Relaxed structures from a DFT study of N on O's site in amorphous InGaZnO4 of low density (5.53 g/cm³)

They can include metastable forms and reference structures, such as a clean host or a free molecule. Learned potentials proposed many of the starting structures, and made any amorphous part.

A periodic cell (Ga24In24NO95Zn24, charge +1), relaxed in r2SCAN:
168
Lattice="13.19 0 0 0 13.19 0 0 0 13.19" pbc="T T T"
In 7.998 4.725 0.137
Zn 8.318 7.631 0.106
Zn 7.534 11.683 0.197
O 5.867 0.758 0.273
Zn 12.823 7.892 0.31
In 11.385 4.872 0.391
Ga 3.066 7.203 0.442
O 11.396 11.766 0.442
Ga 5.777 9.298 0.512
O 5.785 11.115 0.462
O 0.435 0.905 0.564
O 4.435 3.707 0.606
O 9.649 8.845 0.682
O 10.155 1.435 0.776
O 4.579 7.995 1.101
O 7.45 3.008 1.273
Zn 12.045 1.774 1.386
Zn 9.889 12.846 1.385
O 7.587 6.358 1.457
O 0.75 11.248 1.618
Zn 1.39 4.371 1.662
O 9.772 4.731 1.724
O 2.336 6.189 1.761
O 3.372 12.735 1.804
O 8.603 11.499 1.961
Zn 1.499 13.134 1.952
O 12.751 4.732 2.059
Ga 12.177 11.28 2.07
In 6.548 1.287 2.173
O 13.109 7.853 2.184
O 6.742 9.055 2.198
In 9.266 2.739 2.414
Ga 4.202 3.771 2.421
In 5.923 7.004 2.583
In 9.003 9.469 2.584
O 8.449 0.932 3.031
O 2.509 3.519 3.013
O 11.142 10.095 3.049
O 11.372 12.708 3.008
O 11.305 2.466 3.063
O 5.159 5.165 3.134
Ga 1.361 7.072 3.051
O 5.406 2.61 3.343
Ga 4.291 12.356 3.348
In 9.144 5.864 3.441
O 6.078 12.806 3.363
O 9.794 7.797 3.505
Zn 11.7 8.234 3.478
O 0.771 0.761 3.564
Ga 12.058 4.087 3.628
Ga 6.059 9.833 3.79
In 8.05 12.321 3.913
O 4.431 10.641 3.96
Zn 12.102 0.958 4.115
O 8.372 3.844 4.133
Ga 6.528 4.332 4.181
O 2.235 8.289 4.155
O 7.167 6.23 4.309
O 3.614 0.471 4.431
O 7.737 10.266 4.407
O 10.922 5.214 4.491
O 0.962 5.864 4.473
O 5.383 8.258 4.526
Zn 11.011 11.452 4.543
Zn 1.702 4.074 4.68
Ga 1.919 0.942 4.919
O 13.075 3.314 5.016
Zn 3.592 9.216 5.127
In 4.767 1.968 5.298
O 12.504 7.964 5.271
O 9.384 11.996 5.538
Zn 1.293 7.507 5.605
Zn 12.154 6.086 5.687
Ga 6.482 7.306 5.697
O 2.551 2.558 5.843
O 5.882 3.633 5.763
O 12.251 10.916 5.823
O 11.698 0.989 6.005
Zn 9.044 3.637 6.175
O 1.717 12.911 6.277
O 7.893 8.195 6.485
Ga 12.258 2.686 6.568
In 8.31 10.337 6.679
O 5.024 0.71 6.94
O 8.163 5.258 6.89
O 5.395 6.512 6.909
In 11.931 9.11 6.857
O 8.774 1.826 7.016
O 6.418 11.079 7.042
In 10.057 0.137 7.108
O 3.402 9.588 7.069
O 10.828 3.666 7.196
O 10.694 6.76 7.218
In 0.081 12.051 7.209
Zn 6.288 4.817 7.251
O 13.055 5.334 7.396
Ga 8.852 6.88 7.399
O 1.318 7.594 7.461
O 10.073 9.582 7.646
Ga 2.035 2.863 7.657
In 3.25 12.956 7.689
O 0.316 2.26 7.886
Zn 6.658 12.707 7.997
Ga 11.341 5.214 8.059
O 0.29 10.051 8.085
Zn 5.083 10.182 8.148
O 2.446 4.533 8.186
Ga 2.002 9.142 8.173
O 8.647 12.178 8.288
Zn 5.223 1.993 8.439
Ga 1.331 6 8.413
N 11.725 12.786 8.52
Zn 4.877 7.305 8.571
O 3.197 1.769 8.69
O 5.519 3.844 8.768
In 8.312 2.108 9.021
O 4.128 11.658 9.012
O 1.469 12.632 8.983
O 6.606 0.963 9.242
O 8.739 7.463 9.211
O 5.766 8.828 9.291
Ga 9.989 8.817 9.338
O 3.146 6.764 9.357
Zn 3.912 4.899 9.489
In 13.132 0.884 9.561
O 8.281 4.094 9.55
O 11.431 11.75 9.56
O 11.746 8.322 9.767
O 11.169 5.382 9.868
O 5.831 6.122 10.022
O 1.902 9.223 10.056
Ga 6.599 4.487 10.204
O 0.744 6.444 10.196
In 12.915 10.096 10.209
In 9.383 12.159 10.242
O 9.479 1.109 10.383
In 2.688 11.691 10.527
Ga 3.038 1.873 10.574
In 7.032 7.755 10.562
O 9.566 9.998 10.647
O 1.231 2.101 10.747
Zn 9.418 5.228 10.671
Ga 12.175 6.71 10.651
O 3.805 3.508 10.941
Ga 2.226 7.428 10.871
O 3.494 0.337 11.423
O 12.138 0.976 11.398
O 0.677 11.572 11.446
O 8.302 6.368 11.796
O 6.663 3.883 11.899
In 10.403 2.058 11.974
O 3.223 6.153 12.117
O 9.776 4.053 12.255
O 12.462 9.469 12.347
O 9.025 11.984 12.327
Ga 0.553 2.32 12.438
O 6.902 8.72 12.411
O 3.218 10.9 12.411
Ga 3.278 4.326 12.495
O 11.967 6.521 12.471
Zn 12.694 12.728 12.529
In 10.384 10.217 12.571
O 1.767 8.205 12.706
Zn 5.857 2.571 12.916
O 12.152 3.061 12.978
In 1.33 10.282 13.049
O 1.675 3.666 13.082
In 4.318 12.557 13.147

A periodic cell (Ga24In24NO95Zn24, charge +1), relaxed in HSE06:
168
Lattice="13.19 0 0 0 13.19 0 0 0 13.19" pbc="T T T"
In 7.996 4.712 0.137
Zn 8.327 7.618 0.094
Zn 7.551 11.681 0.186
O 5.865 0.757 0.295
Zn 12.832 7.879 0.309
In 11.379 4.852 0.39
Ga 3.082 7.217 0.437
O 5.797 11.101 0.403
O 11.412 11.744 0.433
Ga 5.797 9.29 0.495
O 0.438 0.911 0.563
O 4.426 3.699 0.607
O 9.63 8.871 0.664
O 10.15 1.427 0.784
O 4.603 7.99 1.09
O 7.457 3 1.275
Zn 12.038 1.782 1.383
Zn 9.923 12.824 1.366
O 7.594 6.347 1.452
O 0.754 11.239 1.593
Zn 1.397 4.42 1.675
O 9.769 4.719 1.719
O 2.339 6.233 1.763
O 3.383 12.72 1.803
O 12.74 4.719 2.045
O 8.612 11.509 1.964
Zn 1.504 13.126 1.953
Ga 12.19 11.273 2.064
In 6.55 1.291 2.184
O 13.112 7.868 2.187
O 6.753 9.058 2.185
In 9.264 2.735 2.423
Ga 4.212 3.77 2.42
In 5.94 7.002 2.57
In 9.01 9.479 2.567
O 2.52 3.55 3.012
O 11.404 12.718 2.988
O 8.429 0.953 3.067
O 11.305 2.486 3.06
O 5.19 5.159 3.106
Ga 1.371 7.109 3.057
O 11.143 10.11 3.054
O 5.396 2.599 3.342
Ga 4.303 12.354 3.346
O 6.089 12.791 3.339
In 9.134 5.867 3.41
O 9.785 7.797 3.459
Zn 11.694 8.238 3.47
O 0.791 0.751 3.577
Ga 12.059 4.112 3.631
Ga 6.063 9.826 3.775
In 8.052 12.324 3.903
O 4.445 10.642 3.961
Zn 12.119 0.984 4.104
O 8.366 3.851 4.128
Ga 6.534 4.338 4.179
O 2.194 8.312 4.199
O 7.172 6.232 4.3
O 3.628 0.469 4.429
O 0.964 5.869 4.434
O 7.734 10.275 4.396
O 10.904 5.236 4.462
O 5.39 8.25 4.498
Zn 11.017 11.488 4.528
Zn 1.691 4.082 4.675
Ga 1.937 0.927 4.927
O 13.062 3.325 5.015
Zn 3.583 9.223 5.126
In 4.753 1.977 5.295
O 12.455 7.979 5.301
O 9.381 11.992 5.533
Zn 1.241 7.444 5.612
O 5.855 3.641 5.743
Ga 6.476 7.304 5.683
O 2.542 2.55 5.845
Zn 11.989 6.142 5.752
O 12.284 10.999 5.809
O 11.684 1.003 5.99
Zn 9.02 3.632 6.204
O 1.746 12.914 6.298
O 7.887 8.185 6.477
Ga 12.252 2.687 6.562
In 8.313 10.318 6.656
In 11.956 9.222 6.819
O 5.006 0.734 6.935
O 8.114 5.243 6.91
O 5.381 6.533 6.897
O 8.789 1.812 7.047
In 10.073 0.131 7.102
O 3.414 9.578 7.081
O 6.454 11.069 7.085
O 10.826 3.655 7.2
Zn 6.229 4.822 7.242
O 10.634 6.688 7.25
In 0.114 12.083 7.231
O 13.02 5.358 7.414
Ga 8.808 6.86 7.417
O 1.344 7.578 7.463
O 10.087 9.565 7.612
Ga 2.024 2.855 7.655
In 3.264 12.975 7.708
O 0.304 2.261 7.889
Zn 6.708 12.699 8.021
Ga 11.328 5.178 8.101
O 0.307 10.066 8.072
O 2.414 4.526 8.18
Ga 2.01 9.127 8.167
Zn 5.085 10.187 8.172
O 8.688 12.192 8.302
Zn 5.226 1.989 8.445
Ga 1.307 5.995 8.418
N 11.742 12.788 8.512
Zn 4.872 7.301 8.581
O 3.189 1.779 8.702
O 5.503 3.843 8.778
In 8.321 2.082 9.04
O 4.102 11.662 9.019
O 1.473 12.67 8.999
O 6.61 0.964 9.243
O 8.724 7.501 9.206
O 5.756 8.822 9.311
Ga 10.01 8.814 9.315
O 3.148 6.743 9.372
Zn 3.883 4.877 9.483
O 11.457 11.756 9.522
In 13.116 0.895 9.571
O 8.274 4.058 9.566
O 11.754 8.308 9.775
O 11.166 5.367 9.9
O 5.861 6.12 10.005
O 1.877 9.192 10.045
Ga 6.596 4.479 10.205
O 0.739 6.428 10.206
In 12.932 10.069 10.202
In 9.432 12.158 10.241
O 9.47 1.099 10.408
In 2.684 11.737 10.539
Ga 3.02 1.876 10.581
In 7.031 7.746 10.557
O 9.632 10.01 10.623
Zn 9.414 5.18 10.694
Ga 12.175 6.699 10.665
O 1.215 2.084 10.774
O 3.778 3.508 10.95
Ga 2.222 7.416 10.868
O 3.503 0.354 11.436
O 12.106 0.946 11.384
O 0.674 11.551 11.43
O 8.309 6.346 11.797
O 6.656 3.885 11.903
In 10.404 2.036 11.987
O 3.224 6.155 12.126
O 9.771 4.018 12.276
O 12.475 9.457 12.341
O 9.047 11.958 12.311
O 6.908 8.696 12.396
O 3.203 10.932 12.402
Ga 0.571 2.34 12.467
Ga 3.278 4.334 12.503
O 11.967 6.501 12.484
Zn 12.71 12.729 12.524
In 10.405 10.206 12.555
O 1.787 8.217 12.702
Zn 5.858 2.572 12.929
O 12.15 3.05 12.965
In 1.335 10.279 13.03
O 1.675 3.69 13.096
In 4.329 12.555 13.153

A periodic cell (Ga24In24NO95Zn24, net moment 1 μB), relaxed in r2SCAN:
168
Lattice="13.19 0 0 0 13.19 0 0 0 13.19" pbc="T T T"
O 1.674 3.647 0.017
O 5.941 11.117 0.019
Zn 8.375 7.67 0.141
In 8.029 4.76 0.156
O 11.31 11.704 0.325
O 5.593 0.942 0.385
In 11.399 4.725 0.378
Zn 12.852 7.764 0.367
Ga 3.119 7.195 0.473
O 0.332 0.738 0.568
O 9.669 8.959 0.613
Ga 5.726 9.4 0.591
Zn 9.432 12.589 0.627
O 9.934 1.266 0.712
O 4.441 3.838 0.67
O 4.58 8.045 1.165
O 7.428 3.016 1.252
Zn 11.764 1.201 1.471
O 7.637 6.417 1.52
O 0.671 11.184 1.609
O 9.77 4.686 1.708
Zn 1.406 4.421 1.773
O 2.367 6.211 1.806
O 3.335 12.575 1.811
O 12.746 4.719 2.031
Ga 12.064 11.294 1.962
Zn 1.461 12.995 1.988
O 8.762 11.553 2.062
In 6.469 1.299 2.211
O 13.14 7.844 2.23
O 6.702 9.183 2.243
In 9.202 2.701 2.422
Ga 4.221 3.86 2.481
In 9.051 9.558 2.536
In 5.963 7.102 2.644
O 11.594 12.811 2.947
O 11.249 2.429 2.985
O 2.54 3.573 3.087
Ga 1.401 7.107 3.096
O 11.164 10.154 3.089
O 5.178 5.258 3.177
O 6.085 12.653 3.183
O 8.22 1.151 3.355
O 5.404 2.686 3.397
In 9.138 5.919 3.372
O 9.81 7.85 3.433
Ga 4.285 12.356 3.36
Zn 11.719 8.296 3.485
O 0.885 0.814 3.552
Ga 11.985 4.047 3.554
In 8.111 12.372 3.845
Ga 6.074 9.938 3.869
Zn 12.244 1.064 4.12
O 8.365 3.951 4.112
O 4.418 10.683 4.081
Ga 6.537 4.427 4.231
O 2.272 8.316 4.196
O 7.189 6.322 4.343
O 3.692 0.517 4.437
O 10.92 5.237 4.427
O 0.969 5.898 4.508
O 7.743 10.348 4.485
Zn 11.113 11.561 4.511
O 5.42 8.329 4.587
Zn 1.665 4.094 4.722
Ga 1.989 0.927 4.941
O 13.037 3.324 4.961
Zn 3.625 9.226 5.192
In 4.766 2.068 5.347
O 12.525 8.012 5.275
O 9.446 12.049 5.494
Zn 12.18 6.101 5.603
Zn 1.288 7.558 5.631
O 5.862 3.748 5.812
Ga 6.524 7.376 5.756
O 11.61 1.148 5.915
O 2.524 2.574 5.87
O 12.232 10.923 5.873
Zn 9.039 3.745 6.089
O 1.707 12.917 6.304
O 7.952 8.265 6.509
Ga 12.239 2.774 6.565
In 8.364 10.403 6.68
In 9.953 0.306 6.946
O 8.67 1.97 6.946
O 8.169 5.335 6.857
In 11.871 9.095 6.884
O 4.922 0.834 6.995
O 5.442 6.614 6.995
O 10.769 6.812 7.127
O 3.429 9.637 7.118
O 10.799 3.749 7.155
O 6.514 11.173 7.201
Zn 6.306 4.903 7.315
In 0.071 12.017 7.276
O 13.075 5.335 7.358
Ga 8.92 6.926 7.386
O 1.39 7.584 7.482
Ga 2.002 2.868 7.672
In 3.227 12.984 7.737
O 10.065 9.63 7.751
O 0.268 2.33 7.92
Ga 11.357 5.276 8.03
O 0.275 10.008 8.131
O 2.44 4.535 8.178
Ga 2.028 9.147 8.189
Zn 5.12 10.239 8.212
Zn 6.807 12.736 8.2
N 11.684 13.108 8.267
Ga 1.327 5.992 8.406
O 8.807 12.348 8.353
Zn 5.145 2.061 8.511
Zn 4.96 7.367 8.71
O 3.1 1.787 8.778
O 5.489 3.929 8.843
In 8.235 2.268 8.947
O 1.403 12.649 9.006
O 4.08 11.674 9.057
O 8.915 7.328 9.189
O 6.575 1.07 9.268
O 3.215 6.734 9.41
O 5.854 8.928 9.363
O 8.242 4.225 9.532
Zn 3.855 4.87 9.52
Ga 9.981 8.915 9.481
In 13.073 0.902 9.573
O 11.221 5.272 9.848
O 11.698 8.18 9.862
O 5.954 6.284 10.098
O 1.943 9.163 10.071
In 9.955 12.531 10.142
O 0.778 6.408 10.198
Ga 6.599 4.619 10.256
In 12.999 9.856 10.297
O 11.081 10.748 10.299
O 9.366 1.35 10.353
In 7.266 7.865 10.547
Zn 9.436 5.314 10.634
In 2.659 11.678 10.578
Ga 2.913 1.834 10.654
Ga 12.195 6.589 10.685
Ga 2.27 7.378 10.904
O 8.861 9.368 10.877
O 1.079 1.942 10.951
O 3.663 3.483 10.981
O 11.7 0.501 11.172
O 0.697 11.464 11.445
O 3.441 0.31 11.463
O 6.632 3.973 11.931
O 8.367 6.384 11.873
In 10.344 2.071 11.982
O 9.001 11.858 12.019
Zn 7.527 10.642 12.097
O 9.784 4.076 12.23
O 3.248 6.123 12.157
In 10.484 10.102 12.295
O 12.563 9.321 12.433
Zn 12.68 12.622 12.437
O 12.064 6.371 12.503
O 6.874 8.754 12.504
O 3.22 10.869 12.456
Ga 3.26 4.321 12.556
Ga 0.591 2.277 12.701
O 1.838 8.166 12.711
O 12.081 2.853 12.945
Zn 5.841 2.672 12.956
In 1.35 10.22 13.1
In 4.373 12.518 13.159

A periodic cell (Ga24In24NO95Zn24, net moment 1 μB), relaxed in HSE06:
168
Lattice="13.19 0 0 0 13.19 0 0 0 13.19" pbc="T T T"
O 1.674 3.644 0.025
O 5.927 11.097 0.003
Zn 8.391 7.664 0.12
In 8.023 4.755 0.155
O 11.316 11.69 0.322
O 5.625 0.924 0.384
In 11.394 4.724 0.383
Zn 12.818 7.774 0.377
Ga 3.128 7.202 0.471
O 0.323 0.748 0.564
O 9.676 8.968 0.592
Ga 5.746 9.384 0.581
Zn 9.441 12.574 0.633
O 9.944 1.256 0.713
O 4.428 3.809 0.669
O 4.606 8.028 1.151
O 7.438 3.015 1.255
Zn 11.76 1.186 1.483
O 7.646 6.411 1.507
O 0.678 11.183 1.581
O 9.77 4.682 1.712
Zn 1.409 4.453 1.767
O 2.354 6.25 1.808
O 3.351 12.589 1.808
O 12.74 4.713 2.022
Ga 12.079 11.291 1.957
Zn 1.468 12.996 1.981
O 8.774 11.546 2.086
In 6.477 1.302 2.209
O 13.125 7.851 2.236
O 6.715 9.171 2.233
In 9.202 2.704 2.428
Ga 4.227 3.849 2.477
In 9.072 9.558 2.508
In 5.98 7.088 2.624
O 11.621 12.811 2.941
O 11.247 2.442 2.979
O 2.545 3.609 3.086
O 5.208 5.243 3.141
Ga 1.392 7.132 3.103
O 11.172 10.164 3.089
O 6.09 12.67 3.19
O 8.232 1.136 3.326
O 5.393 2.665 3.388
In 9.135 5.918 3.357
O 9.798 7.852 3.403
Ga 4.296 12.358 3.355
Ga 11.98 4.062 3.549
Zn 11.71 8.302 3.496
O 0.9 0.803 3.565
Ga 6.072 9.916 3.849
In 8.101 12.371 3.848
Zn 12.256 1.088 4.112
O 8.362 3.946 4.11
O 4.428 10.68 4.059
Ga 6.543 4.426 4.224
O 2.232 8.336 4.223
O 7.19 6.316 4.328
O 3.697 0.509 4.439
O 10.912 5.256 4.401
O 0.952 5.911 4.493
O 7.717 10.357 4.49
Zn 11.108 11.584 4.498
O 5.415 8.314 4.562
Zn 1.649 4.104 4.714
Ga 2.001 0.915 4.95
O 13.022 3.334 4.958
Zn 3.613 9.239 5.183
In 4.75 2.072 5.334
O 12.484 8.029 5.312
O 9.432 12.04 5.5
Zn 12.095 6.127 5.643
Zn 1.249 7.528 5.641
Ga 6.509 7.362 5.737
O 5.834 3.75 5.784
O 11.601 1.15 5.902
O 2.514 2.571 5.869
O 12.242 10.986 5.873
Zn 9.022 3.726 6.115
O 1.735 12.914 6.32
O 7.948 8.237 6.481
Ga 12.234 2.765 6.558
In 8.351 10.354 6.636
In 9.974 0.29 6.947
O 8.129 5.308 6.861
In 11.878 9.186 6.867
O 4.896 0.863 6.984
O 8.693 1.948 6.979
O 5.431 6.625 6.987
O 10.726 6.754 7.137
O 3.432 9.634 7.123
O 10.806 3.739 7.157
Zn 6.257 4.898 7.301
O 6.566 11.153 7.263
In 0.103 12.04 7.283
O 13.057 5.358 7.378
Ga 8.891 6.891 7.376
O 1.418 7.577 7.487
Ga 1.999 2.869 7.67
O 10.061 9.624 7.731
In 3.239 13.005 7.753
O 0.267 2.333 7.913
Ga 11.349 5.253 8.054
O 0.28 10.025 8.12
O 2.417 4.536 8.182
Ga 2.031 9.145 8.187
Zn 5.119 10.241 8.235
Zn 6.882 12.712 8.256
N 11.721 13.132 8.251
Ga 1.312 5.996 8.417
O 8.863 12.401 8.403
Zn 5.159 2.056 8.509
Zn 4.963 7.356 8.722
O 3.097 1.798 8.784
O 5.479 3.927 8.85
In 8.259 2.231 8.971
O 1.41 12.679 9.016
O 4.056 11.676 9.058
O 8.887 7.338 9.163
O 6.583 1.068 9.271
O 3.218 6.726 9.434
O 5.847 8.921 9.383
O 8.241 4.183 9.546
Zn 3.835 4.855 9.523
Ga 9.973 8.885 9.456
In 13.081 0.918 9.576
O 11.214 5.278 9.867
O 11.688 8.187 9.875
O 5.985 6.276 10.085
O 1.916 9.15 10.059
O 0.769 6.413 10.206
In 9.971 12.542 10.184
Ga 6.602 4.605 10.254
In 12.998 9.856 10.291
O 11.105 10.775 10.313
O 9.362 1.346 10.405
In 7.272 7.859 10.54
In 2.658 11.718 10.587
Ga 2.908 1.841 10.656
Zn 9.432 5.265 10.655
Ga 12.189 6.595 10.695
Ga 2.264 7.38 10.906
O 8.883 9.359 10.862
O 1.08 1.94 10.96
O 3.652 3.483 10.991
O 11.713 0.514 11.165
O 0.701 11.458 11.433
O 3.457 0.328 11.466
O 6.628 3.979 11.936
O 8.372 6.371 11.867
In 10.352 2.072 12.005
O 9.006 11.841 12.027
Zn 7.523 10.638 12.082
O 3.234 6.115 12.173
O 9.776 4.062 12.258
In 10.494 10.099 12.274
O 12.575 9.32 12.426
O 3.208 10.906 12.447
Zn 12.681 12.618 12.43
O 12.046 6.372 12.512
O 6.89 8.751 12.49
Ga 3.254 4.317 12.563
Ga 0.585 2.286 12.704
O 1.875 8.189 12.7
O 12.083 2.878 12.917
Zn 5.846 2.667 12.961
In 1.356 10.221 13.076
In 4.385 12.522 13.161

A periodic cell (Ga24In24NO95Zn24, charge -1), relaxed in r2SCAN:
168
Lattice="13.19 0 0 0 13.19 0 0 0 13.19" pbc="T T T"
Zn 8.377 7.67 0.149
In 8.028 4.76 0.154
O 11.328 11.693 0.334
O 5.622 0.929 0.369
In 11.388 4.702 0.374
Zn 12.831 7.737 0.386
Ga 3.142 7.199 0.474
O 0.364 0.738 0.558
O 9.682 8.941 0.64
Ga 5.748 9.41 0.601
Zn 9.431 12.571 0.598
O 9.904 1.255 0.724
O 4.427 3.815 0.663
O 4.593 8.056 1.179
O 7.417 3.023 1.256
Zn 11.763 1.22 1.428
O 7.635 6.42 1.533
O 0.693 11.184 1.616
O 9.756 4.694 1.699
Zn 1.406 4.435 1.752
O 2.374 6.224 1.804
O 3.362 12.592 1.806
O 12.751 4.76 2.015
Ga 12.084 11.298 1.969
Zn 1.484 13.005 1.971
O 8.77 11.567 2.07
In 6.472 1.29 2.208
O 13.143 7.856 2.241
O 6.713 9.199 2.257
In 9.201 2.704 2.421
Ga 4.228 3.854 2.475
In 9.061 9.577 2.556
In 5.971 7.117 2.662
O 11.258 2.465 2.94
O 11.607 12.823 2.925
O 2.54 3.597 3.069
Ga 1.41 7.117 3.098
O 11.181 10.167 3.106
O 5.202 5.248 3.163
O 6.094 12.653 3.199
O 8.211 1.169 3.365
O 5.378 2.657 3.389
In 9.138 5.931 3.369
O 9.81 7.863 3.447
Ga 4.293 12.355 3.363
O 0.911 0.835 3.526
Ga 11.994 4.074 3.536
Zn 11.72 8.305 3.499
Ga 6.096 9.958 3.892
In 8.136 12.389 3.863
Zn 12.263 1.09 4.059
O 8.37 3.961 4.118
O 4.423 10.676 4.067
Ga 6.547 4.441 4.243
O 2.278 8.327 4.198
O 10.934 5.273 4.397
O 7.192 6.334 4.359
O 3.673 0.478 4.468
O 0.984 5.914 4.509
O 7.764 10.364 4.503
Zn 11.131 11.598 4.516
O 5.436 8.341 4.597
Zn 1.672 4.103 4.708
O 13.045 3.36 4.935
Ga 1.966 0.904 4.956
Zn 3.634 9.234 5.196
In 4.748 2.058 5.341
O 12.529 8.03 5.289
O 9.474 12.083 5.494
Zn 12.165 6.118 5.616
Zn 1.291 7.565 5.635
O 11.604 1.175 5.82
O 2.526 2.574 5.848
O 5.854 3.742 5.803
Ga 6.541 7.399 5.777
O 12.236 10.964 5.896
Zn 9.027 3.732 6.118
O 1.631 12.937 6.336
Ga 12.235 2.76 6.52
O 7.955 8.288 6.549
In 8.383 10.47 6.75
O 8.162 5.338 6.867
In 11.889 9.137 6.889
In 10.036 0.325 6.978
O 4.891 0.827 6.993
O 8.678 1.954 6.961
O 5.44 6.618 6.989
O 10.809 3.752 7.123
O 10.764 6.785 7.12
O 3.429 9.633 7.117
O 6.458 11.161 7.164
Zn 6.3 4.903 7.309
O 13.081 5.36 7.36
Ga 8.927 6.932 7.398
In 13.144 12.092 7.371
O 1.399 7.598 7.486
Ga 1.998 2.887 7.646
In 3.175 12.994 7.741
O 10.079 9.594 7.775
O 0.266 2.372 7.881
Ga 11.364 5.26 8.028
O 2.461 4.555 8.132
Ga 2.021 9.172 8.188
O 0.278 10.031 8.152
Zn 5.103 10.245 8.222
Zn 6.791 12.727 8.167
O 8.758 12.261 8.272
Ga 1.339 6 8.398
N 11.569 13.072 8.423
Zn 5.137 2.052 8.503
Zn 4.967 7.37 8.706
O 3.093 1.813 8.762
O 5.492 3.921 8.835
In 8.243 2.216 8.964
O 1.379 12.72 9.042
O 4.022 11.665 9.053
O 8.945 7.288 9.213
O 6.556 1.05 9.256
O 3.234 6.724 9.413
O 5.844 8.932 9.376
In 12.976 0.97 9.547
O 8.252 4.181 9.546
Zn 3.856 4.859 9.503
Ga 10.013 8.896 9.519
O 11.235 5.219 9.85
O 11.728 8.111 9.856
In 10.11 12.487 9.998
O 5.985 6.275 10.072
O 1.937 9.133 10.071
Ga 6.608 4.601 10.245
O 0.808 6.363 10.207
In 13.003 9.801 10.313
O 11.062 10.608 10.331
O 9.349 1.262 10.359
In 7.272 7.857 10.547
Ga 2.869 1.851 10.63
Zn 9.438 5.309 10.623
In 2.614 11.724 10.584
Ga 12.221 6.532 10.684
O 1.04 1.994 10.916
Ga 2.287 7.366 10.904
O 8.833 9.33 10.882
O 3.649 3.488 10.966
O 11.723 0.546 11.252
O 0.675 11.429 11.449
O 3.408 0.346 11.474
O 6.613 3.987 11.934
O 8.383 6.371 11.889
In 10.312 2.03 11.982
O 9.044 11.825 11.998
Zn 7.545 10.639 12.064
O 9.778 4.047 12.221
O 3.275 6.119 12.164
In 10.477 10.098 12.323
O 3.204 10.897 12.449
Zn 12.697 12.615 12.445
Ga 3.255 4.315 12.547
O 12.081 6.338 12.504
O 6.875 8.739 12.516
O 12.572 9.293 12.463
Ga 0.575 2.276 12.679
O 1.87 8.165 12.704
Zn 5.844 2.669 12.955
O 12.062 2.819 12.998
In 1.349 10.203 13.104
In 4.379 12.523 13.143
O 1.656 3.658 13.185
O 5.949 11.116 13.181
